Relaxed structures: P2/c GdTaO4(010) on P-6m2 InSe(0001)

2 cells of GdTaO4(010) on 4 of InSe(0001), with [101] along [1-100]; the film is strained by +3.9% and −0.6% in the plane and −1.2% along its normal. The learned potential PET-MAD placed the film on the substrate, for up to three pairs of terminations. DFT then relaxed up to 6 Å on each side of the interface, with the rest of the substrate held and the rest of the film rigid, and the same atoms of each slab alone.

The interface (16 Gd, 32 In, 64 O, 32 Se and 16 Ta atoms), relaxed in r2SCAN+rVV10:
160
Lattice="0 6.9732 0 -8.0519 0 0 0 0 67.2" pbc="T T F"
Se -8.047 0.007 6.73
Se -4.021 0.007 6.73
Se -6.034 3.493 6.73
Se -2.008 3.493 6.73
In -8.047 2.331 8.002
In -4.021 2.331 8.002
In -6.034 5.817 8.002
In -2.008 5.817 8.002
In -4.026 2.324 10.791
In 0 2.324 10.791
In -6.039 5.811 10.791
In -2.013 5.811 10.791
Se -4.026 0 12.059
Se 0 0 12.059
Se -6.039 3.487 12.059
Se -2.013 3.487 12.059
Se -6.039 1.162 15.181
Se -2.013 1.162 15.181
Se -4.026 4.649 15.181
Se 0 4.649 15.181
In -4.026 0 16.449
In 0 0 16.449
In -6.039 3.487 16.449
In -2.013 3.487 16.449
In -4.026 0 19.236
In 0 0 19.236
In -6.039 3.487 19.236
In -2.013 3.487 19.236
Se -6.039 1.162 20.505
Se -2.013 1.162 20.505
Se -4.026 4.649 20.505
Se 0 4.649 20.505
Se -4.026 0 23.626
Se 0 0 23.626
Se -6.039 3.487 23.626
Se -2.013 3.487 23.626
In -4.026 2.324 24.894
In 0 2.324 24.894
In -6.039 5.811 24.894
In -2.013 5.811 24.894
In -4.026 2.324 27.682
In 0 2.324 27.682
In -6.039 5.811 27.682
In -2.013 5.811 27.682
Se -4.026 0 28.95
Se 0 0 28.95
Se -6.039 3.487 28.95
Se -2.013 3.487 28.95
Se -6.039 1.162 32.071
Se -2.013 1.162 32.071
Se -4.026 4.649 32.071
Se 0 4.649 32.071
In -2.014 3.5 33.32
In -8.042 6.968 33.321
In -4.035 6.966 33.328
In -6.039 3.494 33.374
In -2.016 3.504 36.084
In -8.048 6.921 36.092
In -4.019 6.919 36.108
In -6.044 3.496 36.208
Se -2.003 1.163 37.244
Se -6.036 1.127 37.375
Se -3.989 4.633 37.444
Se -0.045 4.644 37.434
O -2.021 2.59 39.897
O -6.188 3.193 39.876
O -6.047 6.06 39.877
O -2.168 6.674 39.894
Gd -6.117 1.14 40.773
Gd -2.096 4.632 40.797
Ta -2.093 1.144 41.031
Ta -6.119 4.627 41.018
O -0.184 1.112 41.693
O -4.003 1.171 41.696
O -4.214 4.599 41.702
O -8.025 4.656 41.699
O -2.232 2.812 42.529
O -5.984 2.95 42.518
O -6.255 6.305 42.518
O -1.956 6.444 42.527
Ta -4.111 2.884 43.162
Ta -0.076 6.372 43.161
Gd -0.078 2.885 43.537
Gd -4.109 6.37 43.538
O -7.731 0.77 44.362
O -4.508 1.513 44.364
O -3.709 4.255 44.364
O -0.477 5.002 44.363
O -1.645 2.501 45.274
O -6.568 3.267 45.276
O -5.67 5.987 45.274
O -2.542 6.754 45.276
Gd -6.121 1.141 46.095
Gd -2.095 4.627 46.095
Ta -2.093 1.141 46.495
Ta -6.119 4.628 46.495
O -0.205 1.083 47.192
O -3.982 1.2 47.196
O -4.231 4.57 47.192
O -8.008 4.687 47.196
O -2.217 2.827 47.848
O -6.243 6.314 47.848
O -5.994 2.943 47.851
O -1.968 6.43 47.851
Ta -4.105 2.883 48.549
Ta -0.079 6.37 48.549
Gd -0.082 2.884 48.948
Gd -4.108 6.37 48.948
O -7.681 0.759 49.766
O -4.553 1.526 49.772
O -3.655 4.246 49.766
O -0.527 5.012 49.772
O -1.645 2.501 50.669
O -6.568 3.267 50.67
O -5.67 5.987 50.669
O -2.542 6.754 50.67
Gd -6.121 1.141 51.489
Gd -2.095 4.627 51.489
Ta -2.093 1.141 51.889
Ta -6.119 4.628 51.889
O -0.205 1.083 52.586
O -3.982 1.2 52.59
O -4.231 4.57 52.586
O -8.008 4.687 52.59
O -2.217 2.827 53.243
O -5.994 2.943 53.246
O -6.243 6.314 53.243
O -1.968 6.43 53.246
Ta -4.105 2.883 53.943
Ta -0.079 6.37 53.943
Gd -0.082 2.884 54.343
Gd -4.108 6.37 54.343
O -7.681 0.759 55.16
O -4.553 1.526 55.166
O -3.655 4.246 55.16
O -0.527 5.012 55.166
O -1.69 2.526 56.042
O -6.525 3.242 56.042
O -5.716 6.013 56.042
O -2.499 6.729 56.042
Gd -6.122 1.142 56.864
Gd -2.096 4.628 56.864
Ta -2.096 1.142 57.23
Ta -6.122 4.628 57.23
O -0.224 1.087 57.873
O -3.969 1.197 57.878
O -4.25 4.573 57.873
O -7.994 4.683 57.878
O -6.005 2.901 58.7
O -2.211 2.869 58.7
O -6.237 6.355 58.7
O -1.979 6.387 58.7
Ta -4.107 2.884 59.404
Ta -0.081 6.371 59.404
Gd -0.083 2.886 59.536
Gd -4.109 6.372 59.536
O -0.026 0.874 60.502
O -4.16 1.41 60.505
O -4.053 4.36 60.502
O -0.134 4.897 60.505

The strained slab of P2/c GdTaO4(010) alone (16 Gd, 64 O and 16 Ta atoms), relaxed in r2SCAN+rVV10:
96
Lattice="0 6.9732 0 -8.0519 0 0 0 0 33.6" pbc="T T F"
O -2.03 2.586 6.459
O -6.178 3.165 6.46
O -6.056 6.072 6.459
O -2.152 6.652 6.46
Gd -6.117 1.132 7.404
Gd -2.091 4.619 7.404
Ta -2.091 1.132 7.579
Ta -6.117 4.619 7.579
O -0.192 1.106 8.278
O -3.991 1.159 8.278
O -8.017 4.645 8.278
O -4.218 4.593 8.278
O -2.23 2.813 9.101
O -5.979 2.939 9.102
O -6.256 6.299 9.101
O -1.953 6.426 9.102
Ta -4.104 2.875 9.744
Ta -0.078 6.362 9.744
Gd -0.078 2.876 10.118
Gd -4.104 6.362 10.118
O -7.732 0.76 10.944
O -4.502 1.504 10.944
O -3.706 4.247 10.944
O -0.476 4.991 10.944
O -1.642 2.492 11.855
O -6.566 3.258 11.856
O -5.668 5.978 11.855
O -2.54 6.745 11.856
Gd -6.119 1.132 12.675
Gd -2.093 4.619 12.675
Ta -2.091 1.132 13.075
Ta -6.117 4.619 13.075
O -0.203 1.074 13.772
O -3.98 1.191 13.776
O -4.229 4.561 13.772
O -8.006 4.678 13.776
O -2.215 2.818 14.429
O -5.992 2.935 14.432
O -6.24 6.305 14.429
O -1.966 6.421 14.432
Ta -4.103 2.874 15.129
Ta -0.077 6.361 15.129
Gd -0.08 2.875 15.529
Gd -4.106 6.361 15.529
O -7.679 0.75 16.346
O -3.653 4.237 16.346
O -4.551 1.517 16.352
O -0.525 5.003 16.352
O -1.642 2.492 17.249
O -5.668 5.978 17.249
O -6.566 3.258 17.25
O -2.54 6.745 17.25
Gd -6.119 1.132 18.07
Gd -2.093 4.619 18.07
Ta -2.091 1.132 18.47
Ta -6.117 4.619 18.47
O -0.203 1.074 19.166
O -3.98 1.191 19.171
O -4.229 4.561 19.166
O -8.006 4.678 19.171
O -2.215 2.818 19.823
O -5.992 2.935 19.826
O -6.24 6.305 19.823
O -1.966 6.421 19.826
Ta -4.103 2.874 20.524
Ta -0.077 6.361 20.524
Gd -0.08 2.875 20.923
Gd -4.106 6.361 20.923
O -7.679 0.75 21.741
O -4.551 1.517 21.746
O -3.653 4.237 21.741
O -0.525 5.003 21.746
O -1.688 2.517 22.623
O -6.523 3.233 22.623
O -5.714 6.004 22.623
O -2.497 6.72 22.623
Gd -6.12 1.133 23.444
Gd -2.094 4.619 23.444
Ta -2.094 1.133 23.811
Ta -6.12 4.619 23.811
O -0.222 1.078 24.453
O -3.966 1.188 24.458
O -4.248 4.564 24.453
O -7.992 4.674 24.458
O -6.003 2.892 25.28
O -2.209 2.86 25.281
O -6.235 6.346 25.281
O -1.977 6.378 25.28
Ta -4.105 2.875 25.985
Ta -0.079 6.362 25.985
Gd -0.081 2.877 26.116
Gd -4.106 6.364 26.116
O -0.024 0.865 27.082
O -4.158 1.402 27.086
O -4.05 4.351 27.082
O -0.132 4.888 27.086
